Relaxed surfaces of ScIrO4 (P21/c)

Miller indices refer to the conventional cell with roughly a = 7.5 Å, b = 5.2 Å, c = 7.3 Å, beta = 100.6°. A slab's termination, or an adsorbate's site, needn't be the most stable one. Unless it was free, the lattice is the bulk crystal's, which may come from another functional.

A (310) slab (20 Ir, 80 O and 20 Sc atoms, net moment 2.5 μB), relaxed in r2SCAN:
120
Lattice="7.178 0 0 -1.3087 17.0654 0 0 0 27.0701" pbc="T T F"
O 3.197 12.942 7.642
O 4.945 15.204 8.124
O -0.782 12.885 8.276
O 0.429 2.312 8.49
Ir 3.207 14.639 8.618
Ir -0.474 14.835 8.621
O 0.022 16.668 8.586
O 0.09 10.235 8.718
Sc 4.637 11.92 8.675
Sc 1.185 11.994 8.681
O 1.334 14.133 8.84
O 2.852 10.891 9.141
O 1.469 5.119 9.321
O 2.916 1.858 9.442
O 2.868 16.33 9.42
O 4.878 5.251 9.59
Ir 1.116 1.13 9.715
Sc -0.249 4.036 9.746
O 3.664 8.253 9.65
O 5.223 2.747 9.783
Ir 4.656 1.022 9.9
Sc 3.23 4.226 9.985
O 3.997 13.37 9.988
O 6.526 0.369 10.231
O 5.135 10.568 10.23
O 6.55 8.01 10.348
Ir -0.193 9.895 10.546
O -0.754 14.608 10.501
Sc 1.168 6.83 10.565
O 0.442 11.841 10.622
Sc 4.846 6.902 10.714
Ir 3.351 9.794 10.657
O 1.542 9.07 10.899
O 0.813 2.651 10.961
O 1.719 0.015 11.225
O -0.167 5.443 11.205
O 2.88 6.098 11.352
O 1.825 14.065 11.521
O 4.495 0.758 11.788
O 3.009 11.348 11.836
Ir 3.606 13.296 11.847
Ir 0.035 13.353 11.774
O 3.438 3.626 11.95
Sc 5.69 16.297 11.933
O 4.022 8.576 12.105
O 3.966 15.216 12.052
Sc 1.978 16.103 12.123
O 5.445 12.685 12.23
O -0.595 9.856 12.49
O 4.99 5.928 12.696
O 0.387 7.143 12.92
O -0.171 14.985 12.935
Sc 0.98 2.487 13.03
O 6.26 3.455 12.978
Ir 3.227 5.228 13.099
Ir -0.389 5.319 13.122
Sc 4.545 2.413 13.154
O 7.072 0.75 13.296
O 0.581 12.324 13.329
O 1.397 4.56 13.378
O 2.681 1.582 13.741
O 1.87 9.347 13.703
O 3.374 13.149 13.784
Sc 5.894 11.489 13.913
Ir 3.656 8.588 13.963
Ir 0.039 8.681 13.98
Sc 2.279 11.42 14.049
O 4.181 10.451 14.109
O 2.099 15.973 14.136
O 2.878 6.763 14.165
O 5.455 7.98 14.392
O 3.857 4.05 14.583
O 4.99 1.205 14.835
Sc -0.027 14.87 14.94
O 6.433 5.328 14.985
O 5.155 15.756 15.027
O -0.176 10.286 15.127
Sc 3.43 14.67 15.136
Ir 6.828 0.605 15.231
O 0.262 2.55 15.246
Ir 3.219 0.543 15.292
O 5.933 13.149 15.29
O 0.121 16.905 15.561
O 0.392 7.814 15.731
O 1.531 13.875 15.832
O 3.428 8.472 15.879
O 2.438 11.254 16.12
O 1.731 4.836 16.209
O 2.839 2.065 16.442
Ir -0.081 4.103 16.429
Sc 5.612 7.003 16.372
Ir 3.471 4.018 16.518
Sc 2.103 7.08 16.519
O 2.696 16.359 16.575
O 3.904 5.903 16.724
O 5.315 3.328 16.82
O 3.896 13.549 16.851
O 6.426 0.543 17.089
Sc 0.039 9.682 17.09
Ir 5.774 12.902 17.177
Sc 3.507 9.88 17.333
O 5.212 11.179 17.309
O -0.397 5.641 17.441
Ir 2.129 12.782 17.359
O 5.57 8.663 17.486
O 0.328 12.058 17.631
O -0.947 14.67 17.64
O 1.798 8.791 17.765
O 0.4 2.98 17.957
O 0.552 16.885 18.247
Sc 2.113 1.95 18.359
Sc 5.754 2.001 18.398
O 3.234 3.658 18.364
Ir 2.356 16.143 18.445
O 1.844 14.319 18.458
Ir 5.848 16.334 18.482
O 2.813 11.607 18.589
O 4.026 0.993 18.81
O 4.118 15.707 18.927
O 7.075 0.893 19.5

A (010) slab (8 Ir, 32 O and 8 Sc atoms), relaxed in r2SCAN:
48
Lattice="7.178 0 0 -1.3087 7.2543 0 0 0 24.6064" pbc="T T F"
O 1.774 5.959 7.464
O 0.959 0.76 7.581
O 6.25 2.715 7.748
O 3.949 4.068 7.669
Sc 0.122 6.138 8.416
Ir 0.747 2.337 8.455
Ir 4.461 2.576 8.518
Sc 3.317 6.021 8.562
O 4.902 0.76 9.178
O 2.635 2.198 9.192
O 0.685 4.08 9.306
O 5.407 5.723 9.297
O 0.436 1.476 10.117
O 1.13 6.576 10.098
O 5.233 3.133 10.243
O 3.126 4.855 10.251
Sc 5.838 1.117 11.023
Sc 2.324 1.167 11.009
Ir 1.323 4.805 11.015
Ir 4.941 4.853 11.003
O -0.44 4.98 11.799
O 1.625 3.117 11.873
O 4.633 6.568 11.906
O 4.036 1.463 11.984
O 1.833 5.789 12.623
O 1.236 0.684 12.702
O 4.244 4.134 12.734
O 6.309 2.274 12.808
Ir 0.928 2.4 13.605
Ir 4.546 2.446 13.592
Sc 0.032 6.135 13.585
Sc 3.545 6.085 13.598
O 2.743 2.396 14.357
O 0.637 4.12 14.364
O 4.742 0.675 14.507
O 5.434 5.776 14.491
O 0.461 1.53 15.312
O 5.184 3.173 15.301
O 3.234 5.054 15.416
O 0.967 6.494 15.431
Sc 2.549 1.233 16.049
Ir 1.408 4.677 16.09
Sc 5.746 1.114 16.191
Ir 5.122 4.915 16.152
O 1.921 3.188 16.943
O -0.382 4.535 16.86
O 4.909 6.492 17.026
O 4.094 1.293 17.143
